Relaxed crystal structures

Co (P63/mmc), relaxed in r2SCAN:
{"group": "P6_3/mmc", "cell": {"a": 2.472, "c": 8.072}, "sites": [["Co", "2a", 0, 0, 0], ["Co", "2c", "1/3", "2/3", 0.25]]}

FeCo (P63/mmc), relaxed in r2SCAN:
{"group": "P6_3/mmc", "cell": {"a": 2.619, "c": 7.778}, "sites": [["Fe", "2a", 0, 0, 0], ["Co", "2c", "1/3", "2/3", 0.25]]}

Cm (P63/mmc), relaxed in r2SCAN:
{"group": "P6_3/mmc", "cell": {"a": 3.561, "c": 11.426}, "sites": [["Cm", "2a", 0, 0, 0], ["Cm", "2c", "1/3", "2/3", 0.25]]}

MnN (P63/mmc), relaxed in r2SCAN:
{"group": "P6_3/mmc", "cell": {"a": 2.899, "c": 5.076}, "sites": [["Mn", "2a", 0, 0, 0], ["N", "2c", "1/3", "2/3", 0.25]]}

Fe (P63/mmc), relaxed in r2SCAN:
{"group": "P6_3/mmc", "cell": {"a": 2.564, "c": 8.562}, "sites": [["Fe", "2a", 0, 0, 0], ["Fe", "2c", "1/3", "2/3", 0.25]]}
